Relaxed structures from a DFT study of CH2OH adsorbed on Si-terminated NbSi2(10-12)

They can include metastable forms and reference structures, such as a clean host or a free molecule. Learned potentials proposed many of the starting structures, and made any amorphous part.

A slab (CH3Nb27OSi60), relaxed in rev-vdW-DF2 with the first 45 atoms held:
92
Lattice="14.3393 0 0 -4.658 10.7008 0 0 0 22.5" pbc="T T F"
Si 10.837 1.617 6
Si 6.56 2.243 6.037
Si -0.275 5.184 6
Si 9.787 5.81 6.037
Si 2.952 8.751 6
Si -1.325 9.377 6.037
Si 13.782 0.504 6.487
Si 2.67 4.071 6.487
Si 5.897 7.638 6.487
Nb 8.364 0.541 6.881
Si 4.105 1.081 6.863
Nb 11.592 4.108 6.881
Si 7.332 4.648 6.863
Nb 0.479 7.674 6.881
Si 10.559 8.215 6.863
Nb 0.284 2.986 7.313
Nb 3.511 6.553 7.313
Nb 6.738 10.12 7.313
Nb 1.702 0.082 7.744
Nb 4.929 3.648 7.744
Nb 8.156 7.215 7.744
Si 9.119 3.031 7.763
Si -1.993 6.598 7.763
Si 1.234 10.165 7.763
Si 12.238 1.901 8.138
Si 1.126 5.468 8.138
Si 4.353 9.035 8.138
Si 6.803 2.023 8.588
Si 2.526 2.649 8.626
Si 10.03 5.59 8.588
Si 5.753 6.216 8.626
Si -1.082 9.157 8.588
Si 8.981 9.783 8.626
Si 9.748 0.911 9.076
Si -1.364 4.478 9.076
Si 1.863 8.045 9.076
Nb 4.331 0.947 9.47
Si 0.071 1.487 9.451
Nb 7.558 4.514 9.47
Si 3.298 5.054 9.451
Nb 10.785 8.081 9.47
Si 6.525 8.621 9.451
Nb 10.589 3.393 9.901
Nb -0.523 6.96 9.901
Nb 2.704 10.526 9.901
Nb 12.016 0.489 10.312
Si 5.084 3.425 10.316
Nb 0.892 4.061 10.303
Si 8.324 6.995 10.338
Nb 4.117 7.628 10.309
Si -2.785 10.574 10.315
Si 8.223 2.303 10.706
Si 11.451 5.872 10.704
Si 0.336 9.432 10.704
Si 2.733 2.438 11.241
Si 12.826 3.072 11.169
Si 5.944 5.985 11.209
Si 1.722 6.637 11.177
Si 4.949 10.213 11.188
Si 9.184 9.554 11.338
Si 5.72 1.336 11.705
Si 8.926 4.899 11.714
Si -2.225 8.457 11.793
Nb 0.312 1.42 12.011
Nb 3.534 4.95 12.033
Nb 6.742 8.511 12.036
Si 10.454 1.899 12.214
Si -0.632 5.46 12.185
Si 2.578 9.036 12.203
Nb 3.387 0.212 12.383
Nb 6.58 3.766 12.397
Nb 9.786 7.297 12.473
Si 12.257 0.239 12.939
Nb 7.969 0.889 12.863
Si 1.162 3.805 12.945
Nb 11.194 4.447 12.854
Si 4.379 7.345 12.947
Nb 0.078 8.022 12.865
Si 4.192 2.636 13.203
Si 7.308 6.19 13.196
Si -3.587 9.96 13.235
Si 12.852 2.635 13.569
Si 8.922 3.295 13.601
Si 1.705 6.178 13.574
Si -2.129 6.767 13.601
Si 4.862 9.687 13.581
Si 1.037 10.428 13.586
O 9.357 8.049 14.627
H 8.415 8.337 14.588
C 10.199 9.217 14.924
H -3.276 8.84 15.492
H 9.64 9.921 15.56

A slab (CH3Nb27OSi60), relaxed in rev-vdW-DF2 with the first 45 atoms held:
92
Lattice="14.3393 0 0 -4.658 10.7008 0 0 0 22.5" pbc="T T F"
Si 10.837 1.617 6
Si 6.56 2.243 6.037
Si -0.275 5.184 6
Si 9.787 5.81 6.037
Si 2.952 8.751 6
Si -1.325 9.377 6.037
Si 13.782 0.504 6.487
Si 2.67 4.071 6.487
Si 5.897 7.638 6.487
Nb 8.364 0.541 6.881
Si 4.105 1.081 6.863
Nb 11.592 4.108 6.881
Si 7.332 4.648 6.863
Nb 0.479 7.674 6.881
Si 10.559 8.215 6.863
Nb 0.284 2.986 7.313
Nb 3.511 6.553 7.313
Nb 6.738 10.12 7.313
Nb 1.702 0.082 7.744
Nb 4.929 3.648 7.744
Nb 8.156 7.215 7.744
Si 9.119 3.031 7.763
Si -1.993 6.598 7.763
Si 1.234 10.165 7.763
Si 12.238 1.901 8.138
Si 1.126 5.468 8.138
Si 4.353 9.035 8.138
Si 6.803 2.023 8.588
Si 2.526 2.649 8.626
Si 10.03 5.59 8.588
Si 5.753 6.216 8.626
Si -1.082 9.157 8.588
Si 8.981 9.783 8.626
Si 9.748 0.911 9.076
Si -1.364 4.478 9.076
Si 1.863 8.045 9.076
Nb 4.331 0.947 9.47
Si 0.071 1.487 9.451
Nb 7.558 4.514 9.47
Si 3.298 5.054 9.451
Nb 10.785 8.081 9.47
Si 6.525 8.621 9.451
Nb 10.589 3.393 9.901
Nb -0.523 6.96 9.901
Nb 2.704 10.526 9.901
Nb 12.004 0.494 10.309
Si 5.099 3.441 10.315
Nb 0.904 4.057 10.309
Si 8.312 6.993 10.314
Nb 4.12 7.629 10.303
Si -2.791 10.562 10.334
Si 8.221 2.3 10.705
Si 11.451 5.869 10.705
Si 0.337 9.44 10.707
Si 12.833 3.076 11.185
Si 5.959 6.006 11.242
Si 1.715 6.638 11.167
Si 9.173 9.554 11.219
Si 4.951 10.205 11.175
Si 2.722 2.422 11.341
Si 8.947 4.902 11.704
Si -2.182 8.465 11.707
Si 5.661 1.325 11.796
Nb 0.29 1.38 12.037
Nb 3.538 4.988 12.011
Nb 6.764 8.518 12.032
Si 10.466 1.902 12.208
Si -0.658 5.467 12.213
Si 2.599 9.024 12.181
Nb 6.613 3.78 12.383
Nb 9.81 7.332 12.392
Nb 3.331 0.165 12.466
Si 12.265 0.224 12.947
Nb 7.966 0.889 12.865
Si 1.138 3.809 12.939
Nb 11.196 4.457 12.864
Si 4.394 7.374 12.945
Nb 0.081 8.013 12.856
Si 4.286 2.82 13.233
Si 7.421 6.204 13.202
Si -3.773 9.749 13.195
Si 12.776 2.58 13.581
Si 8.922 3.296 13.588
Si 1.741 6.204 13.568
Si -2.193 6.867 13.6
Si 4.942 9.75 13.573
Si 1.112 10.324 13.596
O 2.97 0.927 14.633
C 3.795 2.091 14.947
H 2.915 0.295 15.376
H 4.703 1.782 15.491
H 3.214 2.792 15.569

A slab (CH3Nb27OSi60), relaxed in rev-vdW-DF2 with the first 45 atoms held:
92
Lattice="14.3393 0 0 -4.658 10.7008 0 0 0 22.5" pbc="T T F"
Si 10.837 1.617 6
Si 6.56 2.243 6.037
Si -0.275 5.184 6
Si 9.787 5.81 6.037
Si 2.952 8.751 6
Si -1.325 9.377 6.037
Si 13.782 0.504 6.487
Si 2.67 4.071 6.487
Si 5.897 7.638 6.487
Nb 8.364 0.541 6.881
Si 4.105 1.081 6.863
Nb 11.592 4.108 6.881
Si 7.332 4.648 6.863
Nb 0.479 7.674 6.881
Si 10.559 8.215 6.863
Nb 0.284 2.986 7.313
Nb 3.511 6.553 7.313
Nb 6.738 10.12 7.313
Nb 1.702 0.082 7.744
Nb 4.929 3.648 7.744
Nb 8.156 7.215 7.744
Si 9.119 3.031 7.763
Si -1.993 6.598 7.763
Si 1.234 10.165 7.763
Si 12.238 1.901 8.138
Si 1.126 5.468 8.138
Si 4.353 9.035 8.138
Si 6.803 2.023 8.588
Si 2.526 2.649 8.626
Si 10.03 5.59 8.588
Si 5.753 6.216 8.626
Si -1.082 9.157 8.588
Si 8.981 9.783 8.626
Si 9.748 0.911 9.076
Si -1.364 4.478 9.076
Si 1.863 8.045 9.076
Nb 4.331 0.947 9.47
Si 0.071 1.487 9.451
Nb 7.558 4.514 9.47
Si 3.298 5.054 9.451
Nb 10.785 8.081 9.47
Si 6.525 8.621 9.451
Nb 10.589 3.393 9.901
Nb -0.523 6.96 9.901
Nb 2.704 10.526 9.901
Nb 12.006 0.489 10.308
Si 5.085 3.431 10.315
Nb 0.894 4.066 10.317
Si 8.307 6.989 10.316
Nb 4.117 7.626 10.308
Si -2.801 10.554 10.319
Si 8.218 2.307 10.706
Si 11.448 5.854 10.699
Si 0.334 9.446 10.723
Si 12.841 3.061 11.184
Si 1.72 6.634 11.17
Si 9.185 9.566 11.238
Si 4.954 10.194 11.171
Si 2.719 2.438 11.255
Si 5.952 6.001 11.254
Si 5.715 1.341 11.684
Si 8.921 4.892 11.701
Si -2.159 8.452 11.763
Nb 0.313 1.381 12.034
Nb 3.539 4.95 12.029
Nb 6.77 8.513 12.033
Si 10.457 1.872 12.206
Si -0.668 5.494 12.235
Si 2.564 9.035 12.197
Nb 3.352 0.218 12.396
Nb 6.575 3.773 12.402
Nb 9.789 7.337 12.399
Nb 7.966 0.879 12.849
Nb 11.166 4.403 12.82
Si 4.386 7.365 12.939
Nb 0.118 8.052 12.906
Si 12.285 0.197 12.95
Si 1.149 3.79 12.96
Si 4.207 2.64 13.194
Si 7.436 6.205 13.205
Si -3.731 9.791 13.215
Si 12.758 2.546 13.573
Si 8.906 3.283 13.586
Si 1.756 6.172 13.552
Si -2.323 6.708 13.621
Si 4.938 9.744 13.567
Si 1.044 10.507 13.587
O -0.656 8.265 15.054
C -1.582 7.174 15.338
H -1.035 6.301 15.736
H -0.048 8.453 15.794
H -2.335 7.507 16.07
